Relaxed structures from a DFT study of Cr on Ru's site at the basal ⟨a⟩ edge dislocation in Ru (P63/mmc)

They can include metastable forms and reference structures, such as a clean host or a free molecule. Learned potentials proposed many of the starting structures, and made any amorphous part.

The defect in the dipole's cell (CrRu743), relaxed in PBEsol with the first 504 atoms held:
744
Lattice="41.8698 0 0 0.0729 25.5336 2.3305 0 0 9.3219" pbc="T T T"
Ru 9.901 5.577 0.554
Ru 4.471 1.298 0.74
Ru 15.733 1.311 0.733
Ru 7.262 1.406 0.698
Ru 10.095 1.443 0.69
Ru 12.938 1.419 0.696
Ru 4.173 5.471 0.749
Ru 16.022 5.474 0.738
Ru 7.103 5.578 0.681
Ru 13.245 5.621 0.669
Ru 35.215 0.752 0.82
Ru 37.989 0.869 0.803
Ru 21.319 1.009 0.784
Ru 40.768 1.008 0.784
Ru 1.676 1.15 0.764
Ru 18.534 1.159 0.763
Ru 29.698 4.915 0.788
Ru 32.416 4.92 0.789
Ru 26.981 4.971 0.786
Ru 35.134 4.976 0.785
Ru 24.264 5.072 0.781
Ru 37.849 5.077 0.781
Ru 21.541 5.201 0.775
Ru 40.57 5.202 0.775
Ru 1.43 5.335 0.768
Ru 18.815 5.339 0.767
Ru 8.628 3.496 1.405
Ru 11.547 3.532 1.365
Ru 0.19 3.17 1.537
Ru 20.036 3.173 1.536
Ru 2.963 3.311 1.514
Ru 17.249 3.324 1.504
Ru 5.788 3.47 1.456
Ru 14.428 3.473 1.461
Ru 31.063 7.032 1.546
Ru 25.691 7.139 1.548
Ru 28.376 7.061 1.546
Ru 33.751 7.065 1.547
Ru 36.436 7.144 1.549
Ru 36.339 11.405 1.531
Ru 38.963 11.541 1.546
Ru 38.817 15.85 1.534
Ru 28.304 2.821 1.577
Ru 31.051 2.791 1.58
Ru 33.801 2.825 1.576
Ru 25.554 2.906 1.566
Ru 36.548 2.911 1.566
Ru 22.799 3.031 1.552
Ru 39.3 3.033 1.553
Ru 23.013 7.254 1.551
Ru 39.115 7.257 1.551
Ru 20.35 7.39 1.56
Ru 41.782 7.389 1.557
Ru 2.553 7.53 1.575
Ru 17.712 7.539 1.58
Ru 5.15 7.698 1.622
Ru 15.136 7.723 1.636
Ru 41.578 11.687 1.561
Ru 2.316 11.837 1.58
Ru 17.971 11.848 1.583
Ru 4.92 11.984 1.602
Ru 15.368 11.998 1.605
Ru 7.533 12.089 1.621
Ru 10.146 12.115 1.636
Ru 12.755 12.094 1.623
Ru 41.43 16 1.55
Ru 2.19 16.139 1.56
Ru 4.835 16.262 1.568
Ru 7.493 16.35 1.574
Ru 15.468 16.273 1.569
Ru 10.153 16.38 1.577
Ru 12.812 16.356 1.575
Ru 7.663 7.888 1.708
Ru 12.62 7.874 1.74
Ru 10.159 7.818 1.769
Ru 11.422 5.6 2.842
Ru 8.68 5.588 2.918
Ru 8.665 1.425 3.028
Ru 11.523 1.447 3.008
Ru 14.332 1.374 3.049
Ru 5.598 5.536 3.048
Ru 36.601 0.806 3.144
Ru 39.378 0.937 3.123
Ru 0.287 1.079 3.105
Ru 19.927 1.083 3.104
Ru 3.072 1.224 3.084
Ru 17.135 1.235 3.081
Ru 5.876 1.366 3.051
Ru 28.34 4.937 3.118
Ru 31.057 4.91 3.119
Ru 33.775 4.941 3.117
Ru 25.622 5.018 3.114
Ru 36.492 5.023 3.114
Ru 22.904 5.135 3.109
Ru 39.209 5.138 3.109
Ru 0.062 5.268 3.103
Ru 20.179 5.269 3.102
Ru 2.804 5.402 3.094
Ru 17.424 5.408 3.087
Ru 14.637 5.551 3.055
Ru 36.386 9.271 3.089
Ru 39.031 9.393 3.096
Ru 20.483 9.535 3.108
Ru 41.662 9.532 3.106
Ru 2.405 9.682 3.123
Ru 17.877 9.694 3.126
Ru 38.906 13.695 3.076
Ru 41.514 13.845 3.095
Ru 2.259 13.991 3.11
Ru 4.883 14.128 3.126
Ru 15.413 14.139 3.127
Ru 7.516 14.218 3.138
Ru 12.781 14.225 3.141
Ru 10.149 14.255 3.145
Ru 38.666 18.003 3.083
Ru 41.309 18.143 3.099
Ru 2.106 18.274 3.105
Ru 4.784 18.389 3.108
Ru 15.529 18.399 3.109
Ru 7.47 18.469 3.11
Ru 10.157 18.503 3.111
Ru 12.845 18.476 3.11
Ru 38.25 22.219 3.148
Ru 41.029 22.362 3.119
Ru 1.918 22.499 3.104
Ru 4.67 22.621 3.091
Ru 15.664 22.633 3.09
Ru 7.418 22.709 3.08
Ru 10.166 22.745 3.076
Ru 12.916 22.717 3.08
Ru 33.83 0.711 3.159
Ru 4.992 9.849 3.151
Ru 15.295 9.866 3.158
Ru 7.577 9.971 3.202
Ru 10.145 9.992 3.228
Ru 12.716 9.982 3.209
Ru 10.095 3.496 3.707
Ru 12.965 3.523 3.729
Ru 4.374 3.387 3.818
Ru 15.847 3.402 3.819
Ru 7.219 3.535 3.766
Ru 6.004 24.78 3.836
Ru 14.339 24.794 3.835
Ru 8.776 24.852 3.818
Ru 11.563 24.857 3.816
Ru 29.679 2.797 3.911
Ru 32.426 2.8 3.909
Ru 26.929 2.857 3.902
Ru 35.174 2.863 3.902
Ru 24.178 2.965 3.89
Ru 37.924 2.969 3.89
Ru 21.42 3.101 3.875
Ru 40.679 3.101 3.876
Ru 1.574 3.241 3.858
Ru 18.645 3.248 3.851
Ru 29.719 7.038 3.877
Ru 32.407 7.041 3.877
Ru 35.094 7.098 3.878
Ru 24.351 7.192 3.88
Ru 37.776 7.198 3.88
Ru 21.679 7.32 3.885
Ru 40.451 7.322 3.884
Ru 1.236 7.458 3.894
Ru 19.028 7.463 3.896
Ru 3.858 7.61 3.922
Ru 16.419 7.627 3.931
Ru 37.652 11.47 3.869
Ru 40.271 11.614 3.884
Ru 1.012 11.762 3.901
Ru 3.618 11.914 3.922
Ru 16.671 11.926 3.925
Ru 6.225 12.043 3.942
Ru 14.065 12.057 3.946
Ru 40.121 15.926 3.873
Ru 0.873 16.07 3.886
Ru 3.511 16.205 3.895
Ru 16.792 16.215 3.895
Ru 6.163 16.311 3.901
Ru 14.141 16.321 3.902
Ru 8.823 16.374 3.906
Ru 11.482 16.376 3.906
Ru 39.795 20.197 3.889
Ru 0.649 20.329 3.881
Ru 3.369 20.455 3.876
Ru 16.955 20.466 3.876
Ru 6.086 20.557 3.871
Ru 8.803 20.618 3.868
Ru 11.521 20.618 3.868
Ru 14.239 20.567 3.871
Ru 36.747 24.236 3.919
Ru 39.541 24.381 3.892
Ru 0.451 24.524 3.873
Ru 3.228 24.663 3.855
Ru 17.116 24.674 3.852
Ru 6.408 7.809 3.983
Ru 13.884 7.835 4.021
Ru 8.841 12.116 3.961
Ru 11.449 12.112 3.962
Ru 8.9 7.882 4.086
Ru 11.399 7.853 4.086
Ru 10.269 5.571 5.209
Ru 13.051 5.58 5.301
Ru 21.319 1.009 5.445
Ru 40.768 1.008 5.445
Ru 1.677 1.151 5.426
Ru 18.533 1.158 5.423
Ru 4.471 1.296 5.399
Ru 15.732 1.314 5.398
Ru 7.263 1.408 5.362
Ru 10.099 1.441 5.35
Ru 12.938 1.415 5.354
Ru 29.699 4.918 5.45
Ru 32.417 4.917 5.449
Ru 26.981 4.971 5.446
Ru 35.133 4.976 5.447
Ru 24.264 5.072 5.442
Ru 37.85 5.078 5.442
Ru 21.542 5.2 5.436
Ru 40.57 5.203 5.437
Ru 1.424 5.335 5.429
Ru 18.805 5.34 5.428
Ru 4.2 5.466 5.408
Ru 16.055 5.485 5.403
Ru 6.974 5.611 5.356
Ru 35.058 9.222 5.416
Ru 37.711 9.328 5.423
Ru 40.349 9.462 5.431
Ru 1.101 9.605 5.444
Ru 19.177 9.613 5.447
Ru 37.604 13.618 5.395
Ru 40.21 13.77 5.416
Ru 0.951 13.918 5.433
Ru 3.57 14.062 5.449
Ru 39.986 18.074 5.423
Ru 0.77 18.21 5.434
Ru 3.444 18.335 5.437
Ru 6.126 18.435 5.439
Ru 14.188 18.442 5.44
Ru 8.813 18.493 5.441
Ru 11.502 18.498 5.441
Ru 0.54 22.431 5.442
Ru 3.295 22.563 5.428
Ru 17.041 22.574 5.428
Ru 6.044 22.671 5.416
Ru 8.793 22.734 5.408
Ru 11.54 22.739 5.406
Ru 14.29 22.681 5.415
Ru 35.215 0.753 5.481
Ru 37.99 0.869 5.463
Ru 3.703 9.761 5.466
Ru 16.585 9.782 5.469
Ru 6.28 9.925 5.505
Ru 14.003 9.938 5.516
Ru 16.725 14.076 5.45
Ru 6.198 14.183 5.463
Ru 8.833 14.246 5.474
Ru 14.098 14.19 5.466
Ru 11.465 14.251 5.474
Ru 39.644 22.291 5.46
Ru 8.864 9.995 5.552
Ru 11.425 9.997 5.553
Ru 8.654 3.524 6.037
Ru 5.778 3.46 6.131
Ru 11.563 3.492 6.06
Ru 14.411 3.491 6.104
Ru 10.173 24.868 6.145
Ru 28.303 2.821 6.237
Ru 31.052 2.791 6.241
Ru 33.8 2.825 6.238
Ru 25.555 2.905 6.227
Ru 36.549 2.911 6.227
Ru 22.8 3.03 6.213
Ru 39.301 3.033 6.214
Ru 0.189 3.17 6.199
Ru 20.034 3.174 6.195
Ru 2.968 3.313 6.171
Ru 17.253 3.323 6.17
Ru 31.063 7.032 6.207
Ru 25.691 7.139 6.209
Ru 28.375 7.061 6.207
Ru 33.75 7.065 6.208
Ru 36.436 7.144 6.209
Ru 23.013 7.254 6.212
Ru 39.115 7.258 6.212
Ru 20.35 7.39 6.219
Ru 41.782 7.389 6.219
Ru 2.556 7.528 6.234
Ru 17.717 7.541 6.242
Ru 36.338 11.404 6.192
Ru 38.963 11.541 6.207
Ru 41.578 11.687 6.222
Ru 2.316 11.837 6.241
Ru 17.971 11.849 6.244
Ru 38.818 15.85 6.194
Ru 41.43 15.999 6.211
Ru 2.19 16.139 6.221
Ru 4.835 16.262 6.229
Ru 7.493 16.349 6.235
Ru 15.468 16.273 6.23
Ru 10.152 16.38 6.238
Ru 12.812 16.356 6.235
Ru 38.414 20.13 6.224
Ru 41.158 20.264 6.215
Ru 2.01 20.394 6.209
Ru 4.727 20.509 6.204
Ru 15.597 20.52 6.204
Ru 7.445 20.594 6.2
Ru 10.162 20.626 6.198
Ru 12.879 20.6 6.2
Ru 38.146 24.308 6.234
Ru 40.931 24.453 6.213
Ru 1.84 24.595 6.194
Ru 18.507 24.604 6.193
Ru 4.617 24.726 6.174
Ru 15.727 24.736 6.174
Ru 7.388 24.823 6.159
Ru 12.949 24.831 6.153
Ru 5.148 7.696 6.282
Ru 15.139 7.734 6.302
Ru 4.92 11.984 6.263
Ru 15.369 11.998 6.266
Ru 7.533 12.088 6.28
Ru 10.145 12.115 6.297
Ru 12.755 12.094 6.286
Ru 10.139 7.82 6.431
Ru 7.669 7.877 6.381
Ru 12.633 7.89 6.387
Ru 8.727 5.606 7.514
Ru 11.46 5.591 7.553
Ru 3.073 1.223 7.745
Ru 17.135 1.237 7.741
Ru 5.872 1.363 7.715
Ru 8.673 1.441 7.674
Ru 11.529 1.432 7.689
Ru 14.325 1.382 7.705
Ru 5.578 5.539 7.727
Ru 14.614 5.551 7.693
Ru 38.906 13.695 7.737
Ru 38.669 18.001 7.742
Ru 7.418 22.709 7.742
Ru 10.167 22.744 7.737
Ru 12.915 22.716 7.74
Ru 33.826 0.711 7.824
Ru 36.601 0.808 7.803
Ru 39.378 0.937 7.785
Ru 0.286 1.079 7.766
Ru 19.926 1.083 7.765
Ru 28.34 4.937 7.779
Ru 31.057 4.91 7.78
Ru 33.775 4.941 7.779
Ru 25.622 5.018 7.775
Ru 36.492 5.023 7.775
Ru 22.904 5.135 7.77
Ru 39.209 5.138 7.77
Ru 0.06 5.268 7.764
Ru 20.178 5.269 7.763
Ru 2.807 5.401 7.752
Ru 17.427 5.41 7.752
Ru 36.386 9.271 7.75
Ru 39.031 9.393 7.757
Ru 20.483 9.535 7.768
Ru 41.662 9.532 7.768
Ru 2.405 9.682 7.783
Ru 17.878 9.694 7.788
Ru 4.992 9.846 7.812
Ru 15.296 9.871 7.82
Ru 41.515 13.844 7.756
Ru 2.259 13.991 7.771
Ru 4.883 14.127 7.786
Ru 15.413 14.14 7.789
Ru 7.516 14.219 7.8
Ru 12.781 14.225 7.801
Ru 10.149 14.255 7.806
Ru 41.309 18.143 7.761
Ru 2.105 18.275 7.767
Ru 4.785 18.389 7.769
Ru 15.53 18.399 7.77
Ru 7.469 18.47 7.771
Ru 10.158 18.503 7.772
Ru 12.845 18.476 7.771
Ru 38.255 22.221 7.804
Ru 41.028 22.362 7.781
Ru 1.919 22.499 7.765
Ru 4.671 22.622 7.751
Ru 15.664 22.633 7.752
Ru 7.572 9.978 7.861
Ru 10.147 9.992 7.889
Ru 12.711 9.979 7.872
Ru 7.233 3.523 8.403
Ru 10.09 3.501 8.373
Ru 12.978 3.547 8.415
Ru 21.419 3.101 8.536
Ru 40.678 3.101 8.538
Ru 1.576 3.241 8.517
Ru 18.647 3.249 8.515
Ru 4.365 3.387 8.488
Ru 15.836 3.402 8.469
Ru 29.719 7.039 8.538
Ru 32.407 7.04 8.538
Ru 35.094 7.1 8.539
Ru 24.351 7.193 8.541
Ru 37.776 7.197 8.541
Ru 21.679 7.32 8.545
Ru 40.451 7.322 8.545
Ru 37.652 11.469 8.53
Ru 40.271 11.614 8.545
Ru 40.12 15.926 8.534
Ru 0.873 16.071 8.547
Ru 39.789 20.197 8.549
Ru 0.649 20.33 8.542
Ru 3.37 20.455 8.537
Ru 16.956 20.466 8.537
Ru 6.086 20.557 8.532
Ru 8.803 20.615 8.529
Ru 11.521 20.622 8.529
Ru 14.238 20.566 8.532
Ru 0.45 24.524 8.534
Ru 3.229 24.663 8.515
Ru 17.116 24.675 8.513
Ru 6.003 24.781 8.498
Ru 8.778 24.85 8.479
Ru 14.338 24.793 8.495
Ru 11.565 24.858 8.479
Ru 29.678 2.797 8.571
Ru 32.425 2.8 8.572
Ru 26.929 2.857 8.563
Ru 35.175 2.863 8.563
Ru 24.178 2.964 8.551
Ru 37.923 2.969 8.551
Ru 1.237 7.458 8.554
Ru 19.03 7.463 8.559
Ru 3.858 7.607 8.583
Ru 16.42 7.631 8.595
Ru 1.012 11.762 8.562
Ru 3.618 11.912 8.583
Ru 16.671 11.928 8.587
Ru 6.224 12.047 8.604
Ru 8.841 12.112 8.62
Ru 11.449 12.118 8.625
Ru 14.064 12.053 8.607
Ru 3.511 16.204 8.556
Ru 16.792 16.216 8.557
Ru 6.163 16.312 8.562
Ru 14.141 16.32 8.564
Ru 8.823 16.373 8.567
Ru 11.483 16.377 8.567
Ru 36.747 24.234 8.578
Ru 39.541 24.382 8.554
Ru 6.411 7.811 8.66
Ru 13.888 7.837 8.66
Ru 8.905 7.877 8.739
Ru 11.405 7.865 8.753
Ru 35.058 9.221 10.077
Ru 37.71 9.328 10.084
Ru 40.349 9.461 10.092
Ru 1.102 9.605 10.105
Ru 19.177 9.613 10.107
Ru 3.701 9.763 10.126
Ru 16.581 9.779 10.133
Ru 37.604 13.62 10.057
Ru 40.21 13.77 10.077
Ru 0.951 13.918 10.094
Ru 3.57 14.063 10.11
Ru 16.725 14.075 10.112
Ru 6.198 14.181 10.124
Ru 8.833 14.248 10.134
Ru 11.465 14.249 10.136
Ru 14.098 14.192 10.126
Ru 39.985 18.074 10.086
Ru 0.77 18.21 10.094
Ru 3.444 18.335 10.098
Ru 6.126 18.434 10.101
Ru 14.188 18.444 10.101
Ru 8.813 18.495 10.102
Ru 11.502 18.497 10.102
Ru 39.642 22.291 10.123
Ru 0.54 22.431 10.102
Ru 3.295 22.563 10.089
Ru 17.041 22.575 10.089
Ru 6.044 22.671 10.077
Ru 8.793 22.735 10.068
Ru 11.541 22.739 10.069
Ru 14.289 22.68 10.076
Ru 6.283 9.923 10.167
Ru 14.004 9.938 10.177
Ru 8.863 10.001 10.21
Ru 11.424 9.991 10.218
Ru 4.617 24.724 10.837
Ru 15.725 24.739 10.833
Ru 7.392 24.823 10.816
Ru 12.953 24.833 10.817
Ru 10.167 24.869 10.807
Ru 38.411 20.131 10.888
Ru 41.159 20.264 10.876
Ru 2.01 20.394 10.87
Ru 4.728 20.509 10.865
Ru 15.597 20.52 10.865
Ru 7.445 20.593 10.861
Ru 10.162 20.626 10.859
Ru 12.88 20.6 10.861
Ru 38.145 24.309 10.896
Ru 40.932 24.453 10.874
Ru 1.84 24.595 10.855
Ru 18.506 24.604 10.854
Ru 26.881 0.743 0.822
Ru 29.653 0.676 0.839
Ru 32.441 0.685 0.839
Ru 24.104 0.862 0.804
Ru 31.061 15.549 1.422
Ru 28.501 15.562 1.44
Ru 28.44 11.309 1.516
Ru 31.072 11.282 1.511
Ru 33.705 11.316 1.517
Ru 25.808 11.398 1.528
Ru 23.186 11.535 1.546
Ru 33.642 15.558 1.454
Ru 25.933 15.678 1.489
Ru 36.225 15.689 1.503
Ru 23.35 15.847 1.532
Ru 20.576 11.691 1.563
Ru 20.741 16.004 1.551
Ru 18.113 16.15 1.561
Ru 28.554 17.661 2.895
Ru 31.063 17.71 2.882
Ru 33.542 17.66 2.931
Ru 28.462 13.44 3.031
Ru 31.072 13.423 3.018
Ru 33.686 13.449 3.035
Ru 26.068 17.779 3.024
Ru 36.068 17.836 3.036
Ru 25.492 0.8 3.143
Ru 22.713 0.934 3.125
Ru 28.409 9.181 3.082
Ru 31.068 9.156 3.079
Ru 33.728 9.186 3.083
Ru 25.753 9.264 3.088
Ru 23.109 9.389 3.096
Ru 25.853 13.532 3.053
Ru 36.3 13.55 3.054
Ru 23.251 13.688 3.074
Ru 20.646 13.848 3.095
Ru 18.035 14.001 3.112
Ru 23.504 17.996 3.085
Ru 20.872 18.148 3.101
Ru 18.209 18.285 3.107
Ru 21.188 22.364 3.124
Ru 18.42 22.508 3.105
Ru 28.27 0.704 3.165
Ru 31.046 0.668 3.173
Ru 26.818 22.031 3.212
Ru 35.442 22.073 3.187
Ru 23.972 22.212 3.151
Ru 29.662 22.048 3.261
Ru 32.567 22.01 3.281
Ru 29.757 11.287 3.843
Ru 32.387 11.291 3.842
Ru 29.789 15.546 3.758
Ru 32.351 15.543 3.761
Ru 27.216 15.601 3.799
Ru 34.937 15.61 3.811
Ru 27.032 7.095 3.877
Ru 27.124 11.351 3.851
Ru 35.022 11.351 3.854
Ru 24.495 11.462 3.869
Ru 21.88 11.613 3.885
Ru 19.273 11.769 3.904
Ru 24.633 15.75 3.853
Ru 37.517 15.772 3.851
Ru 22.046 15.925 3.873
Ru 19.427 16.078 3.888
Ru 25.169 20.047 3.917
Ru 37.02 20.066 3.91
Ru 22.419 20.199 3.892
Ru 19.679 20.338 3.883
Ru 25.491 24.219 3.921
Ru 22.688 24.378 3.896
Ru 19.9 24.529 3.872
Ru 34.245 19.922 3.962
Ru 28.203 19.957 4.045
Ru 28.279 24.119 3.965
Ru 31.122 24.095 3.968
Ru 33.955 24.125 3.955
Ru 30.957 19.962 4.109
Ru 29.81 17.69 5.225
Ru 32.312 17.654 5.222
Ru 27.335 17.698 5.288
Ru 34.807 17.725 5.334
Ru 27.08 9.217 5.415
Ru 29.738 9.161 5.41
Ru 32.398 9.162 5.411
Ru 24.429 9.324 5.422
Ru 21.794 9.46 5.431
Ru 29.771 13.426 5.352
Ru 32.378 13.42 5.354
Ru 27.155 13.479 5.373
Ru 34.995 13.491 5.375
Ru 24.551 13.613 5.397
Ru 21.949 13.769 5.416
Ru 19.341 13.926 5.435
Ru 24.805 17.911 5.393
Ru 37.36 17.922 5.394
Ru 22.196 18.075 5.425
Ru 19.543 18.219 5.435
Ru 16.87 18.346 5.439
Ru 19.801 22.438 5.444
Ru 26.88 0.742 5.484
Ru 29.655 0.678 5.502
Ru 32.442 0.683 5.5
Ru 24.105 0.862 5.466
Ru 25.38 22.13 5.503
Ru 36.845 22.145 5.5
Ru 22.578 22.29 5.469
Ru 28.255 22.018 5.594
Ru 31.13 22.041 5.609
Ru 34.002 22 5.551
Ru 31.072 15.546 6.087
Ru 28.502 15.551 6.101
Ru 33.64 15.564 6.113
Ru 28.44 11.313 6.175
Ru 31.072 11.281 6.171
Ru 33.705 11.318 6.178
Ru 25.808 11.398 6.19
Ru 23.187 11.538 6.206
Ru 20.576 11.691 6.224
Ru 25.927 15.672 6.167
Ru 36.227 15.684 6.165
Ru 23.346 15.845 6.195
Ru 20.739 16.004 6.212
Ru 18.112 16.15 6.223
Ru 23.801 20.129 6.234
Ru 21.043 20.269 6.218
Ru 18.317 20.404 6.21
Ru 24.087 24.301 6.238
Ru 21.293 24.455 6.214
Ru 26.592 19.979 6.27
Ru 35.621 19.997 6.27
Ru 29.699 24.087 6.312
Ru 32.555 24.11 6.29
Ru 26.887 24.162 6.271
Ru 35.344 24.168 6.268
Ru 32.548 19.947 6.4
Ru 29.805 19.94 6.469
Ru 31.055 17.734 7.534
Ru 28.602 17.648 7.562
Ru 33.554 17.646 7.611
Ru 28.409 9.181 7.743
Ru 31.068 9.156 7.74
Ru 33.728 9.185 7.744
Ru 25.752 9.266 7.749
Ru 28.467 13.437 7.695
Ru 31.073 13.422 7.679
Ru 33.686 13.447 7.696
Ru 25.854 13.541 7.717
Ru 36.3 13.549 7.715
Ru 23.253 13.692 7.737
Ru 26.099 17.828 7.717
Ru 36.068 17.834 7.695
Ru 23.515 18.001 7.741
Ru 28.266 0.703 7.823
Ru 31.051 0.665 7.832
Ru 25.494 0.796 7.807
Ru 22.713 0.933 7.786
Ru 23.109 9.389 7.757
Ru 20.647 13.849 7.757
Ru 18.035 14.002 7.773
Ru 20.874 18.149 7.761
Ru 18.209 18.284 7.768
Ru 23.972 22.212 7.817
Ru 21.186 22.365 7.784
Ru 18.42 22.508 7.767
Ru 32.593 22.04 7.912
Ru 26.803 22.058 7.864
Ru 35.432 22.063 7.862
Ru 29.668 21.996 7.959
Ru 29.795 15.549 8.421
Ru 32.352 15.535 8.429
Ru 27.032 7.094 8.539
Ru 27.123 11.348 8.513
Ru 29.756 11.29 8.502
Ru 32.387 11.29 8.504
Ru 35.022 11.354 8.515
Ru 24.496 11.465 8.528
Ru 21.88 11.614 8.546
Ru 27.217 15.619 8.479
Ru 34.935 15.611 8.472
Ru 24.644 15.767 8.51
Ru 37.519 15.77 8.513
Ru 22.048 15.928 8.535
Ru 19.429 16.078 8.548
Ru 19.681 20.338 8.544
Ru 19.9 24.529 8.534
Ru 19.273 11.77 8.564
Ru 34.113 19.958 8.636
Ru 25.202 20.065 8.586
Ru 37.047 20.06 8.569
Ru 22.407 20.198 8.554
Ru 28.283 24.116 8.624
Ru 31.121 24.089 8.627
Ru 33.957 24.129 8.621
Ru 25.49 24.221 8.589
Ru 22.686 24.378 8.556
Ru 27.948 19.858 8.666
Ru 31.331 19.956 8.767
Ru 29.742 17.699 9.868
Ru 32.292 17.658 9.899
Ru 29.769 13.416 10.009
Ru 32.377 13.425 10.018
Ru 27.157 13.489 10.034
Ru 34.996 13.488 10.036
Cr 27.327 17.662 9.983
Ru 34.793 17.725 9.974
Ru 24.844 17.918 10.042
Ru 27.08 9.222 10.075
Ru 29.738 9.161 10.07
Ru 32.398 9.163 10.072
Ru 24.429 9.324 10.082
Ru 21.793 9.461 10.093
Ru 24.552 13.61 10.052
Ru 21.95 13.771 10.077
Ru 19.342 13.926 10.096
Ru 37.36 17.925 10.057
Ru 22.199 18.076 10.083
Ru 19.549 18.218 10.096
Ru 16.87 18.346 10.1
Ru 22.574 22.288 10.127
Ru 19.803 22.437 10.106
Ru 28.24 21.974 10.222
Ru 33.988 22.012 10.237
Ru 25.401 22.126 10.179
Ru 36.853 22.145 10.153
Ru 31.134 22.034 10.266
Ru 26.635 19.933 10.943
Ru 35.639 19.992 10.912
Ru 23.801 20.123 10.892
Ru 21.047 20.268 10.88
Ru 18.318 20.404 10.87
Ru 29.688 24.101 10.95
Ru 26.899 24.151 10.937
Ru 35.347 24.171 10.926
Ru 24.087 24.296 10.9
Ru 21.294 24.455 10.875
Ru 32.547 24.093 10.966
Ru 29.768 19.945 11.094
Ru 32.51 19.931 11.119
